Relaxed point defects in Bi2Se3 (C2/m)

Each is one defect in a periodic cell, named by the atoms that it adds and removes. Nearby atoms may have rearranged, and its site needn't be the most stable one. Unless it was free, the lattice is the bulk crystal's, which may come from another functional.

One interstitial H atom (Bi20HSe30, charge -1), relaxed in r2SCAN+rVV10:
51
Lattice="-0.5838 0 9.5391 7.4616 -10.1101 -0.0381 7.4616 10.1101 -0.0381" pbc="T T T"
Se 6.432 -8.099 1.299
Se 9.982 -6.132 1.332
Se 9.982 2.093 1.332
Se 6.43 4.057 1.301
Se 9.927 6.062 1.337
Se 6.43 -4.042 1.448
Se 9.846 -2.021 1.387
Se 2.468 0.008 1.372
Se 6.432 -0.001 1.445
Se 6.391 8.092 1.367
Bi 7.657 -6.127 2.762
Bi 11.308 -4.061 2.759
Bi 3.843 -2.019 2.825
Bi 0.157 0.016 2.807
Bi 11.304 0.02 2.759
Bi 7.658 2.082 2.763
Bi 7.616 6.053 2.77
Bi 7.592 -2.021 2.949
Bi 3.914 1.967 2.905
Bi 11.374 4.104 2.868
Se 9.319 -4.083 4.623
Se 9.315 0.036 4.623
Se 9.301 4.051 4.62
Se 1.837 -2.021 4.668
Se 12.434 -2.022 4.709
Se 1.842 2.015 4.658
Se 12.513 2.011 4.714
Se 5.046 -0.068 4.848
Se 5.051 4.055 4.753
Se 5.044 -3.977 4.851
Bi 10.421 -2.023 6.53
Bi 14.158 -0.029 6.546
Bi 6.7 -6.105 6.594
Bi 3.002 -4.034 6.645
Bi 3.007 -0.013 6.645
Bi 10.477 2.021 6.605
Bi 6.703 2.059 6.593
Bi 3.016 4.039 6.642
Bi 6.694 6.094 6.589
Bi 6.764 -2.023 7.569
Se 7.905 -8.15 8.002
Se 11.856 -0.021 8.011
Se 7.904 4.101 8.005
Se 4.392 6.084 8.05
Se 7.856 8.087 8.049
Se 4.429 -6.043 8.112
Se 8.202 -4.428 8.103
Se 8.207 0.383 8.103
Se 4.433 1.995 8.112
Se 4.043 -2.026 8.283
H 6.857 -2.019 9.375

One interstitial H atom (Bi20HSe30, atomic moments summing to 0.6 μB), loosely relaxed in r2SCAN+rVV10:
51
Lattice="-0.5838 0 9.5391 7.4616 -10.1101 -0.0381 7.4616 10.1101 -0.0381" pbc="T T T"
H 7.377 -0.003 0.142
Se 9.94 -6.046 1.338
Se 9.935 -2.002 1.339
Se 9.931 2.001 1.342
Se 9.939 6.048 1.337
Se 6.412 -8.091 1.42
Se 6.412 -4.035 1.44
Se 2.506 0.001 1.406
Se 6.457 -0.002 1.439
Se 6.413 4.035 1.439
Se 6.412 8.094 1.422
Bi 7.645 -6.075 2.817
Bi 11.339 -4.004 2.778
Bi 11.341 -0.002 2.762
Bi 11.337 4.005 2.779
Bi 7.646 6.073 2.817
Bi 3.863 -2.069 2.866
Bi 0.201 -0.001 2.863
Bi 3.861 2.071 2.869
Bi 7.671 -2.107 2.966
Bi 7.67 2.103 2.961
Se 9.321 -4.02 4.627
Se 9.343 -0.002 4.647
Se 9.318 4.018 4.625
Se 1.852 -2.043 4.696
Se 1.851 2.042 4.698
Se 12.504 -2.033 4.798
Se 5.053 -0.002 4.794
Se 12.504 2.03 4.796
Se 5.003 -4.055 4.857
Se 5.003 4.053 4.857
Bi 6.709 -2.06 6.557
Bi 10.513 -2.03 6.645
Bi 14.21 0.001 6.619
Bi 10.514 2.024 6.644
Bi 6.705 2.059 6.566
Bi 6.702 -6.06 6.687
Bi 3.015 -4.022 6.718
Bi 3.027 -0.005 6.672
Bi 3.015 4.017 6.718
Bi 6.702 6.059 6.687
Se 7.928 -0.003 8.009
Se 7.94 -8.075 8.091
Se 7.925 -4.021 8.071
Se 4.419 -2.006 8.127
Se 11.902 -0.002 8.093
Se 4.42 1.998 8.129
Se 7.927 4.017 8.072
Se 7.94 8.072 8.089
Se 4.407 -6.058 8.164
Se 4.408 6.052 8.164

One interstitial H atom (Bi40HSe60, charge +1), loosely relaxed in r2SCAN+rVV10:
101
Lattice="-14.9231 0 0.0762 -6.8777 10.1101 -9.501 -6.8777 -10.1101 -9.501" pbc="T T T"
H -21.301 0 -18.83
Se -26.202 0 -17.593
Se -22.287 0.001 -17.515
Bi -13.595 -0.001 -16.218
Bi -24.888 -2.058 -16.056
Bi -21.001 -2.12 -16.079
Bi -17.381 0 -16.083
Bi -24.888 2.058 -16.053
Bi -20.998 2.118 -16.082
Se -19.407 -4.057 -14.265
Se -11.959 -2.034 -14.28
Se -11.961 2.028 -14.278
Se -19.407 4.05 -14.265
Se -16.154 -2.024 -14.165
Se -19.405 -0.003 -14.238
Se -16.154 2.031 -14.165
Se -23.611 -4.046 -14.122
Se -23.585 0.003 -14.149
Se -23.61 4.052 -14.122
Bi -10.687 -0.001 -12.357
Bi -18.162 -6.069 -12.281
Bi -10.699 -4.045 -12.338
Bi -18.16 -2.016 -12.293
Bi -14.503 0.004 -12.252
Bi -18.16 2.018 -12.292
Bi -10.7 4.045 -12.339
Bi -18.163 6.07 -12.28
Bi -21.96 -6.065 -12.199
Bi -14.503 -4.028 -12.244
Bi -21.957 -2.019 -12.198
Bi -21.957 2.021 -12.198
Bi -14.502 4.032 -12.243
Bi -21.961 6.067 -12.199
Se -20.709 -8.085 -10.787
Se -16.812 -8.09 -10.783
Se -13.262 -6.057 -10.841
Se -9.349 -6.061 -10.805
Se -20.703 -4.045 -10.792
Se -16.811 -4.04 -10.766
Se -13.239 -2.005 -10.843
Se -9.35 -2.017 -10.818
Se -20.707 0.002 -10.788
Se -16.813 0.001 -10.769
Se -13.243 2.012 -10.836
Se -9.35 2.018 -10.819
Se -20.705 4.05 -10.791
Se -16.812 4.041 -10.765
Se -13.261 6.063 -10.841
Se -9.35 6.062 -10.805
Se -20.708 8.089 -10.788
Se -16.816 8.09 -10.78
Se -11.868 -8.081 -8.113
Se -7.977 -8.087 -8.118
Se -19.335 -6.052 -8.107
Se -15.409 -6.053 -8.052
Se -11.864 -4.035 -8.138
Se -7.98 -4.048 -8.118
Se -19.335 -2.019 -8.093
Se -15.437 -2.008 -8.083
Se -11.867 -0.001 -8.133
Se -7.978 -0.001 -8.115
Se -19.334 2.019 -8.094
Se -15.441 2.001 -8.077
Se -11.865 4.035 -8.137
Se -7.981 4.044 -8.117
Se -15.409 6.048 -8.051
Se -19.336 6.051 -8.106
Se -11.873 8.081 -8.11
Se -7.976 8.084 -8.119
Bi -6.721 -6.063 -6.711
Bi -14.175 -4.01 -6.664
Bi -6.725 -2.021 -6.708
Bi -14.179 -0.003 -6.66
Bi -6.724 2.02 -6.708
Bi -14.175 4.007 -6.663
Bi -6.723 6.062 -6.711
Bi -10.5 -6.051 -6.62
Bi -17.983 -4.035 -6.565
Bi -10.517 -2.015 -6.609
Bi -17.995 0.001 -6.559
Bi -10.517 2.014 -6.609
Bi -17.983 4.037 -6.566
Bi -10.502 6.051 -6.619
Se -5.075 -4.049 -4.786
Se -5.092 -0.002 -4.772
Se -5.074 4.044 -4.785
Se -12.527 -2.026 -4.739
Se -9.275 0.003 -4.659
Se -12.528 2.019 -4.739
Se -9.276 -4.047 -4.648
Se -16.725 -2.021 -4.629
Se -16.727 2.028 -4.627
Se -9.276 4.054 -4.649
Bi -3.808 -2.042 -2.853
Bi -3.807 2.043 -2.851
Bi -7.658 -2.076 -2.785
Bi -11.304 0 -2.818
Bi -7.655 2.077 -2.787
Bi -15.09 0.001 -2.69
Se -6.411 0 -1.361
Se -2.484 0 -1.311

One interstitial Al atom (AlBi20Se30, charge +3), relaxed in r2SCAN+rVV10:
51
Lattice="-0.5838 0 9.5391 7.4616 -10.1101 -0.0381 7.4616 10.1101 -0.0381" pbc="T T T"
Al 8.59 -4.044 0.565
Se 2.548 -0.047 1.333
Se 10.009 2.072 1.293
Se 6.405 4.063 1.296
Se 9.942 6.068 1.308
Se 6.406 8.072 1.297
Se 9.709 -6.015 1.375
Se 9.71 -2.073 1.37
Se 6.384 -8.165 1.456
Se 6.438 -4.043 1.499
Se 6.387 0.081 1.454
Bi 7.595 6.066 2.721
Bi 0.246 -0.1 2.792
Bi 11.491 0.21 2.837
Bi 7.707 2.123 2.754
Bi 11.256 4.099 2.835
Bi 11.379 -4.043 2.884
Bi 3.797 -2.076 2.873
Bi 4.025 1.82 2.875
Bi 7.555 -6.261 3.073
Bi 7.558 -1.824 3.069
Se 9.303 -4.045 4.602
Se 9.34 0.033 4.559
Se 1.878 1.99 4.6
Se 1.848 -2.033 4.742
Se 12.526 -2.021 4.668
Se 5.062 4.043 4.706
Se 9.309 4.057 4.704
Se 4.983 0.023 4.846
Se 12.443 1.999 4.812
Se 5.077 -4.044 4.85
Bi 10.546 -2.025 6.533
Bi 3.085 4.047 6.574
Bi 6.791 6.064 6.643
Bi 6.631 -6.254 6.661
Bi 3.056 -4.045 6.67
Bi 6.633 -1.837 6.657
Bi 14.156 -0.062 6.67
Bi 2.954 0.017 6.746
Bi 10.41 2.005 6.708
Bi 6.695 2.08 6.707
Se 8.09 -4.047 7.767
Se 4.446 6.066 8.041
Se 7.931 -8.164 8.105
Se 11.837 -0.037 8.101
Se 7.931 0.07 8.104
Se 4.378 2.058 8.141
Se 7.951 4.059 8.125
Se 7.952 8.067 8.124
Se 4.4 -6.109 8.177
Se 4.404 -1.982 8.175

One interstitial Al atom (AlBi20Se30, charge +1), loosely relaxed in r2SCAN+rVV10:
51
Lattice="-0.5838 0 9.5391 7.4616 -10.1101 -0.0381 7.4616 10.1101 -0.0381" pbc="T T T"
Al 7.788 -2.045 0.103
Se 10.168 -2.028 1.083
Se 9.969 -6.051 1.261
Se 9.97 1.976 1.263
Se 9.931 6.048 1.33
Se 6.431 -8.077 1.379
Se 2.483 -0.009 1.362
Se 6.433 3.994 1.379
Se 6.431 8.071 1.394
Se 6.544 -3.763 1.491
Se 6.541 -0.318 1.498
Bi 11.404 -4.014 2.642
Bi 11.412 -0.034 2.671
Bi 7.698 -6.091 2.766
Bi 0.206 -0.026 2.849
Bi 3.819 2.049 2.813
Bi 7.697 2.002 2.762
Bi 11.274 3.996 2.776
Bi 7.656 6.051 2.819
Bi 3.857 -2.037 2.861
Bi 7.831 -2.043 3.412
Se 9.482 -4.104 4.585
Se 9.468 0.019 4.592
Se 1.784 2.102 4.608
Se 9.243 3.928 4.575
Se 1.791 -2.038 4.682
Se 12.533 -2.041 4.795
Se 12.506 2.093 4.836
Se 4.844 -4.103 4.887
Se 4.841 0.02 4.894
Se 5.057 3.925 4.89
Bi 6.421 -2.041 6.197
Bi 10.473 -2.048 6.635
Bi 14.105 -0.029 6.597
Bi 6.639 6.054 6.643
Bi 6.604 -6.108 6.707
Bi 6.599 2.031 6.705
Bi 10.479 2.05 6.663
Bi 3.02 3.959 6.702
Bi 2.893 -3.996 6.834
Bi 2.896 -0.107 6.845
Se 7.875 -3.804 7.927
Se 7.875 -0.295 7.933
Se 7.886 -8.077 8.081
Se 11.842 0.006 8.099
Se 7.886 3.995 8.084
Se 4.374 6.015 8.143
Se 7.843 8.068 8.071
Se 4.342 -6.052 8.212
Se 4.344 1.959 8.219
Se 4.167 -2.052 8.324

One interstitial Al atom (AlBi20Se30, charge +2, atomic moments summing to 0.6 μB), relaxed in r2SCAN+rVV10:
51
Lattice="-0.5838 0 9.5391 7.4616 -10.1101 -0.0381 7.4616 10.1101 -0.0381" pbc="T T T"
Al 8.601 -4.043 0.527
Se 9.763 -5.992 1.334
Se 9.762 -2.095 1.333
Se 2.552 -0.059 1.327
Se 10.015 2.084 1.29
Se 6.42 4.068 1.333
Se 9.953 6.068 1.336
Se 6.42 8.065 1.335
Se 6.38 -8.163 1.496
Se 6.464 -4.043 1.509
Se 6.383 0.078 1.493
Bi 11.398 -4.042 2.792
Bi 0.269 -0.096 2.818
Bi 11.513 0.208 2.804
Bi 4.048 1.82 2.841
Bi 7.732 2.118 2.779
Bi 7.613 6.065 2.772
Bi 3.818 -2.074 2.901
Bi 11.279 4.099 2.865
Bi 7.591 -6.247 3.106
Bi 7.59 -1.84 3.101
Se 9.355 0.036 4.543
Se 9.34 -4.045 4.565
Se 1.893 1.987 4.583
Se 1.838 -2.029 4.742
Se 12.52 -2.008 4.674
Se 5.059 4.029 4.712
Se 9.3 4.053 4.707
Se 5.029 -4.044 4.893
Se 4.957 0.011 4.889
Se 12.416 2.01 4.854
Bi 10.519 -2.024 6.521
Bi 6.644 -6.261 6.565
Bi 6.637 -1.827 6.568
Bi 14.121 -0.057 6.65
Bi 3.059 4.045 6.56
Bi 6.766 6.067 6.598
Bi 6.661 2.077 6.687
Bi 3.042 -4.045 6.779
Bi 2.924 0.002 6.794
Bi 10.386 2.018 6.76
Se 8.087 -4.045 7.727
Se 4.436 6.066 8.018
Se 7.907 -8.155 8.084
Se 11.821 -0.043 8.111
Se 7.905 0.062 8.085
Se 4.36 2.06 8.147
Se 7.906 4.056 8.099
Se 7.91 8.073 8.099
Se 4.411 -6.095 8.185
Se 4.408 -1.995 8.187

One interstitial Ag atom (AgBi20Se30, charge +1), relaxed in r2SCAN+rVV10:
51
Lattice="-0.5838 0 9.5391 7.4616 -10.1101 -0.0381 7.4616 10.1101 -0.0381" pbc="T T T"
Ag 7.53 -2.036 -0.026
Se 9.941 -6.039 1.312
Se 9.94 1.999 1.311
Se 9.938 6.069 1.321
Se 6.417 8.089 1.325
Se 6.406 -8.079 1.363
Se 2.477 0 1.355
Se 6.408 4.037 1.359
Se 6.374 -3.985 1.531
Se 9.96 -2.018 1.472
Se 6.377 -0.052 1.523
Bi 7.657 -6.111 2.8
Bi 11.392 -4.075 2.829
Bi 0.167 -0.013 2.802
Bi 11.388 0.039 2.834
Bi 3.833 2.039 2.807
Bi 7.656 2.066 2.799
Bi 11.293 4.029 2.772
Bi 7.625 6.078 2.763
Bi 3.843 -2.02 2.851
Bi 7.702 -2.016 3.063
Se 9.372 -4.081 4.644
Se 9.368 0.038 4.647
Se 9.294 4.026 4.626
Se 1.817 -2.022 4.695
Se 1.834 2.041 4.661
Se 4.975 -4.074 4.816
Se 12.527 -2.023 4.762
Se 4.981 0.032 4.815
Se 12.507 2.046 4.798
Se 5.046 4.02 4.834
Bi 6.624 -2.02 6.422
Bi 2.956 -4.07 6.634
Bi 10.498 -2.022 6.602
Bi 2.959 0.027 6.63
Bi 14.172 -0.015 6.649
Bi 6.677 -6.116 6.658
Bi 10.505 2.042 6.654
Bi 6.677 2.069 6.664
Bi 3.042 4.021 6.689
Bi 6.714 6.08 6.69
Se 7.981 -4.001 7.92
Se 7.976 -0.05 7.927
Se 4.378 -2.022 8.015
Se 7.933 -8.086 8.092
Se 11.865 -0.002 8.099
Se 7.933 4.038 8.095
Se 4.402 6.064 8.134
Se 7.919 8.087 8.132
Se 4.399 -6.04 8.155
Se 4.399 1.993 8.157

One interstitial Ag atom (AgBi20Se30, charge +3), relaxed in r2SCAN+rVV10:
51
Lattice="-0.5838 0 9.5391 7.4616 -10.1101 -0.0381 7.4616 10.1101 -0.0381" pbc="T T T"
Ag 8.418 -4.091 0.587
Se 6.823 8.06 0.993
Se 10.038 -6.143 1.304
Se 10.007 -1.967 1.339
Se 2.604 -0.001 1.413
Se 6.414 -0.005 1.429
Se 9.965 2.054 1.375
Se 6.47 4.039 1.379
Se 10.032 6.039 1.422
Se 6.425 -8.121 1.464
Se 6.124 -4.009 1.642
Bi 7.69 -6.135 2.839
Bi 11.42 -4.062 2.768
Bi 7.642 2.032 2.814
Bi 7.754 5.951 2.84
Bi 7.701 -1.926 2.883
Bi 0.332 0.043 2.854
Bi 11.335 0.091 2.875
Bi 3.938 1.983 2.903
Bi 11.321 4.032 2.909
Bi 3.846 -2.036 3.051
Se 9.408 -4.082 4.544
Se 1.82 1.98 4.635
Se 12.585 -2.032 4.678
Se 9.291 0.024 4.676
Se 9.25 4.069 4.686
Se 1.761 -2.019 4.862
Se 4.973 0.04 4.92
Se 12.438 1.953 4.938
Se 5.105 4.069 4.864
Se 4.972 -4.059 4.95
Bi 10.476 -2.059 6.478
Bi 6.634 -6.17 6.605
Bi 3.03 4.027 6.64
Bi 6.562 -1.9 6.699
Bi 14.001 0.049 6.729
Bi 6.61 5.951 6.733
Bi 2.993 -4.08 6.775
Bi 2.989 0.033 6.803
Bi 6.696 2.009 6.774
Bi 10.413 2.031 6.794
Se 8.121 -4.028 7.621
Se 7.876 -8.104 8.106
Se 4.319 6.037 8.127
Se 4.424 -6.079 8.217
Se 7.894 -0.022 8.181
Se 11.724 -0.036 8.163
Se 4.374 2.05 8.208
Se 7.875 4.033 8.196
Se 4.332 -2.017 8.262
Se 7.517 8.061 8.577

One interstitial Ag atom (AgBi20Se30, charge -1), relaxed in r2SCAN+rVV10:
51
Lattice="-0.5838 0 9.5391 7.4616 -10.1101 -0.0381 7.4616 10.1101 -0.0381" pbc="T T T"
Ag 7.497 -2.034 -0.032
Se 10.217 -2.017 1.112
Se 9.981 -6.029 1.266
Se 9.977 1.992 1.275
Se 6.451 -8.05 1.394
Se 2.497 0.024 1.392
Se 6.454 4.01 1.394
Se 9.954 6.048 1.36
Se 6.53 8.089 1.416
Se 6.345 -3.936 1.625
Se 6.348 -0.1 1.622
Bi 11.451 -3.959 2.592
Bi 11.451 -0.077 2.594
Bi 7.706 -6.058 2.802
Bi 7.7 2.014 2.809
Bi 3.876 2.074 2.825
Bi 11.336 3.999 2.795
Bi 3.891 -2.019 2.877
Bi 0.235 0.016 2.887
Bi 7.692 6.05 2.855
Bi 7.786 -2.02 3.268
Se 9.496 -4.04 4.525
Se 9.497 -0.005 4.529
Se 1.834 2.078 4.648
Se 9.295 3.991 4.617
Se 1.798 -2.02 4.69
Se 12.55 -2.023 4.77
Se 12.505 2.076 4.814
Se 4.848 -4.041 4.931
Se 4.851 -0.001 4.931
Se 5.045 3.99 4.851
Bi 6.556 -2.021 6.199
Bi 10.456 -2.025 6.579
Bi 14.11 0.014 6.571
Bi 10.462 2.066 6.639
Bi 6.647 6.049 6.612
Bi 6.631 -6.065 6.652
Bi 6.629 2.02 6.659
Bi 3.001 3.994 6.676
Bi 2.892 -3.965 6.865
Bi 2.893 -0.086 6.863
Se 8.004 -3.948 7.825
Se 7.999 -0.102 7.828
Se 7.816 8.086 8.043
Se 7.89 -8.053 8.065
Se 11.849 0.019 8.066
Se 7.891 4.006 8.071
Se 4.386 6.042 8.107
Se 4.36 -6.035 8.193
Se 4.357 1.986 8.197
Se 4.134 -2.024 8.34

One interstitial Ag atom (AgBi20Se30, atomic moments summing to 0.7 μB), loosely relaxed in r2SCAN+rVV10:
51
Lattice="-0.5838 0 9.5391 7.4616 -10.1101 -0.0381 7.4616 10.1101 -0.0381" pbc="T T T"
Ag 7.492 -2.028 -0.03
Se 9.965 -6.031 1.286
Se 10.074 -2.019 1.342
Se 9.963 1.992 1.291
Se 9.96 6.06 1.34
Se 6.434 -8.06 1.378
Se 2.5 0.009 1.375
Se 6.438 4.021 1.378
Se 6.478 8.089 1.37
Se 6.366 -3.957 1.577
Se 6.368 -0.082 1.574
Bi 11.428 -4.021 2.73
Bi 11.428 -0.017 2.728
Bi 7.688 -6.085 2.803
Bi 0.207 0.005 2.836
Bi 7.684 2.043 2.806
Bi 3.851 2.064 2.821
Bi 11.312 4.006 2.789
Bi 7.668 6.061 2.803
Bi 3.887 -2.02 2.87
Bi 7.729 -2.02 3.176
Se 9.426 -4.061 4.587
Se 9.426 0.018 4.588
Se 9.285 4.005 4.617
Se 1.806 -2.02 4.688
Se 1.823 2.061 4.651
Se 12.537 -2.023 4.774
Se 12.518 2.061 4.81
Se 5.057 4.003 4.846
Se 4.917 -4.06 4.874
Se 4.919 0.018 4.875
Bi 6.612 -2.024 6.293
Bi 10.455 -2.023 6.59
Bi 14.138 0.005 6.62
Bi 10.489 2.06 6.639
Bi 6.652 -6.089 6.653
Bi 2.914 -4.022 6.733
Bi 2.915 -0.024 6.733
Bi 6.652 2.044 6.66
Bi 3.027 4.002 6.674
Bi 6.674 6.061 6.658
Se 7.981 -3.967 7.88
Se 7.979 -0.084 7.882
Se 7.908 -8.063 8.08
Se 4.274 -2.024 8.12
Se 11.845 0.006 8.082
Se 7.909 4.018 8.082
Se 4.382 6.056 8.121
Se 7.865 8.085 8.088
Se 4.377 -6.035 8.172
Se 4.375 1.988 8.175

One interstitial Ag atom (AgBi20Se30, charge +2, atomic moments summing to 0.7 μB), relaxed in r2SCAN+rVV10:
51
Lattice="-0.5838 0 9.5391 7.4616 -10.1101 -0.0381 7.4616 10.1101 -0.0381" pbc="T T T"
Ag 7.482 -2.023 -0.034
Se 6.42 -8.073 1.349
Se 9.97 -6.002 1.292
Se 2.486 0.007 1.331
Se 9.972 1.962 1.289
Se 6.42 4.033 1.345
Se 9.948 6.059 1.293
Se 6.419 8.09 1.316
Se 6.438 -3.904 1.518
Se 10.028 -2.02 1.505
Se 6.437 -0.134 1.511
Bi 11.283 4.012 2.738
Bi 7.642 6.08 2.745
Bi 7.694 -6.121 2.771
Bi 3.851 -2.023 2.825
Bi 0.181 -0.014 2.785
Bi 3.822 2.057 2.773
Bi 7.694 2.078 2.766
Bi 11.425 -4.072 2.877
Bi 11.427 0.032 2.873
Bi 7.804 -2.016 3.125
Se 1.817 2.084 4.618
Se 9.276 3.98 4.581
Se 9.379 -4.095 4.681
Se 1.81 -2.022 4.661
Se 9.381 0.054 4.679
Se 4.966 -4.094 4.781
Se 12.535 -2.021 4.799
Se 4.969 0.048 4.78
Se 12.53 2.088 4.842
Se 5.066 3.98 4.88
Bi 6.526 -2.026 6.353
Bi 2.915 -4.073 6.586
Bi 10.49 -2.021 6.633
Bi 2.918 0.026 6.584
Bi 6.646 -6.123 6.694
Bi 14.161 -0.014 6.672
Bi 6.647 2.078 6.691
Bi 10.522 2.056 6.687
Bi 3.059 4.008 6.724
Bi 6.698 6.079 6.708
Se 7.914 -3.914 7.946
Se 7.912 -0.137 7.943
Se 4.303 -2.024 7.971
Se 7.926 -8.079 8.111
Se 11.857 0.006 8.129
Se 7.925 4.031 8.109
Se 7.924 8.086 8.138
Se 4.371 -6.004 8.173
Se 4.372 1.956 8.171
Se 4.396 6.058 8.164

One interstitial S atom (Bi20SSe30, charge -2), loosely relaxed in r2SCAN+rVV10:
51
Lattice="-0.5838 0 9.5391 7.4616 -10.1101 -0.0381 7.4616 10.1101 -0.0381" pbc="T T T"
Bi 7.566 6.135 0.785
Se 13.325 -1.614 0.937
Se 2.928 -3.965 1.263
Se 6.009 3.824 1.32
Se 9.927 -2.049 1.429
Se 9.78 2.191 1.395
Se 9.925 -6.107 1.477
Se 2.324 -0.224 1.533
Se 6.494 -4.113 1.552
Se 6.403 0.008 1.595
Se 6.422 -8.233 1.68
Bi 11.195 0.076 2.708
Bi 3.655 1.922 2.841
Bi 7.713 -2.079 2.937
Bi 7.499 2.145 2.932
Bi 11.341 4.086 2.869
Bi 4.51 6.068 2.918
Bi 7.414 9.51 2.919
Bi 7.67 -6.149 2.971
Bi 3.992 -2.03 2.971
S 7.292 6.542 3.352
Se 9.504 -4.043 4.639
Se 9.229 0.105 4.673
Se 9.332 4.195 4.7
Se 12.404 -1.872 4.822
Se 1.807 1.923 4.849
Se 12.5 2.032 4.844
Se 2.116 -1.956 4.932
Se 5.042 3.979 4.852
Se 5.109 -4.071 4.969
Se 5.176 0.082 5.016
Bi 6.711 6.111 6.316
Bi 10.362 -1.949 6.605
Bi 10.426 2.175 6.554
Bi 2.957 4.129 6.634
Bi 14.098 0.127 6.731
Bi 6.706 -6.064 6.809
Bi 3.077 -4.008 6.817
Bi 6.74 -2.039 6.779
Bi 3.108 0.016 6.783
Bi 6.711 1.961 6.832
Se 7.951 4.249 8.027
Se 4.463 6.147 7.976
Se 7.939 8.046 7.966
Se 11.717 0.131 8.058
Se 7.969 -4.075 8.221
Se 4.416 2.108 8.231
Se 7.905 -8.099 8.269
Se 4.431 -6.109 8.271
Se 4.51 -2.021 8.293
Se 7.942 -0.021 8.26

One interstitial S atom (Bi20SSe30), loosely relaxed in r2SCAN+rVV10:
51
Lattice="-0.5838 0 9.5391 7.4616 -10.1101 -0.0381 7.4616 10.1101 -0.0381" pbc="T T T"
Se 7.217 8.068 0.577
Se 2.826 0.08 1.197
Se 10.284 5.944 1.161
Se 6.388 -8.097 1.435
Se 9.993 -6.052 1.362
Se 6.477 -4.072 1.44
Se 6.471 -0.009 1.435
Se 10.002 1.972 1.353
Se 6.394 4.009 1.43
Se 9.906 -2.037 1.473
Bi 7.886 6.032 2.537
Bi 0.426 -0.021 2.566
S 5.88 8.061 2.609
Bi 7.699 -6.11 2.833
Bi 3.971 -2.046 2.754
Bi 3.98 2.023 2.826
Bi 7.708 2.019 2.824
Bi 11.443 3.998 2.78
Bi 7.621 -2.035 2.909
Bi 11.225 -4.052 3.013
Bi 11.237 -0.03 3.02
Se 1.87 -2.043 4.526
Se 9.306 4.09 4.524
Se 1.844 1.936 4.573
Se 5.043 -4.057 4.803
Se 9.137 -4.083 4.831
Se 5.044 -0.03 4.797
Se 9.137 0.008 4.828
Se 12.401 2.005 4.908
Se 4.939 4.029 4.939
Se 12.147 -2.04 5.15
Bi 14.001 0.048 6.528
Bi 2.973 -4.065 6.565
Bi 2.976 -0.025 6.562
Bi 6.537 5.982 6.562
Bi 6.644 -6.049 6.696
Bi 6.657 -2.042 6.74
Bi 6.648 1.97 6.681
Bi 10.375 2.005 6.728
Bi 2.91 4.004 6.755
Bi 10.282 -2.044 7.05
Se 7.988 8.07 7.852
Se 7.846 -8.133 8.044
Se 7.845 4.05 8.035
Se 4.316 -6.041 8.125
Se 4.307 -2.044 8.085
Se 4.323 1.953 8.119
Se 7.762 0.005 8.241
Se 11.817 0.034 8.231
Se 7.761 -4.082 8.251
Se 4.352 5.989 8.259

One interstitial S atom (Bi20SSe30, charge -1, atomic moments summing to 0.6 μB), loosely relaxed in r2SCAN+rVV10:
51
Lattice="-0.5838 0 9.5391 7.4616 -10.1101 -0.0381 7.4616 10.1101 -0.0381" pbc="T T T"
Se 6.582 -4.061 1.017
Se 6.423 -8.1 1.211
Se 9.927 -6.111 1.188
Se 9.898 -2.01 1.159
Se 6.4 -0.002 1.194
Se 9.934 2.074 1.212
Se 2.574 0.064 1.338
Se 6.341 4.234 1.438
Se 9.922 6.076 1.443
Se 6.365 7.988 1.477
Bi 7.667 -6.088 2.648
Bi 7.662 -1.984 2.647
Bi 7.641 1.98 2.621
Bi 11.281 -4.03 2.708
Bi 11.252 -0.002 2.662
Bi 0.23 0.083 2.713
Bi 3.97 -2.026 2.818
Bi 3.874 2.102 2.822
Bi 11.383 4.055 2.839
Bi 7.672 6.093 3.109
Se 9.149 0.053 4.401
Se 9.177 -4.067 4.531
Se 12.232 -1.952 4.545
Se 1.775 2.002 4.526
Se 1.928 -1.9 4.598
Se 9.304 3.941 4.602
Se 4.972 -4.06 4.697
Se 12.56 1.922 4.69
Se 4.936 4.115 4.712
Se 5.13 0.061 4.778
S 6.986 6.423 6.043
Bi 6.591 -6.18 6.546
Bi 6.576 -2.064 6.549
Bi 10.332 -1.995 6.466
Bi 6.847 2.158 6.523
Bi 2.946 4.041 6.531
Bi 10.665 1.928 6.647
Bi 9.599 6.094 6.588
Bi 6.922 9.594 6.591
Bi 3.178 0.07 6.707
Se 7.898 -8.274 7.808
Se 7.917 0.023 7.856
Se 4.368 -6.133 8.028
Se 4.378 -2.015 8.035
Se 12.009 -0.245 7.951
Se 4.545 2.197 8.027
Se 7.528 -4.111 8.233
Se 11.266 -4.007 8.151
Se 8.314 3.844 8.183
Se 1.019 -1.795 8.468
Bi 6.619 6.087 8.647

One interstitial C atom (Bi20CSe30, charge +2), loosely relaxed in r2SCAN+rVV10:
51
Lattice="-0.5838 0 9.5391 7.4616 -10.1101 -0.0381 7.4616 10.1101 -0.0381" pbc="T T T"
C 7.778 -2.023 0.842
Se 9.751 -2.021 1.049
Se 6.43 -8.02 1.24
Se 9.996 -6.08 1.244
Se 2.367 0.057 1.237
Se 6.44 3.98 1.236
Se 9.832 6.009 1.201
Se 9.998 2.039 1.253
Se 6.283 8.084 1.258
Se 6.826 -3.544 1.627
Se 6.827 -0.494 1.634
Bi 3.635 -2.023 2.596
Bi 0.073 -0.012 2.696
Bi 3.891 2.066 2.733
Bi 11.355 4.007 2.71
Bi 7.539 6.072 2.661
Bi 7.766 -6.221 2.766
Bi 11.178 -3.989 2.773
Bi 11.182 -0.058 2.763
Bi 7.762 2.174 2.768
Bi 7.102 -2.022 4.091
Se 1.833 2.061 4.515
Se 9.295 4.006 4.487
Se 1.808 -2.019 4.585
Se 12.452 1.983 4.588
Se 4.984 4.079 4.623
Se 5.024 -4.02 4.748
Se 9.232 -4.037 4.679
Se 12.376 -2.024 4.716
Se 5.034 -0.013 4.738
Se 9.238 -0.007 4.675
Bi 14.181 -0.043 6.442
Bi 6.722 -6.096 6.538
Bi 6.739 2.061 6.54
Bi 6.706 6.115 6.485
Bi 3.014 -4.013 6.645
Bi 3.026 -0.038 6.638
Bi 10.533 2.027 6.585
Bi 3.063 4.033 6.618
Bi 10.495 -2.025 6.676
Se 7.964 -8.172 7.883
Se 7.965 4.14 7.886
Bi 6.819 -2.023 8.001
Se 11.929 0.023 8.001
Se 4.457 6.035 8.043
Se 7.903 8.086 7.954
Se 4.456 -6.024 8.07
Se 4.465 1.974 8.055
Se 8.164 -4.501 8.167
Se 8.173 0.452 8.164
Se 3.994 -2.022 8.361
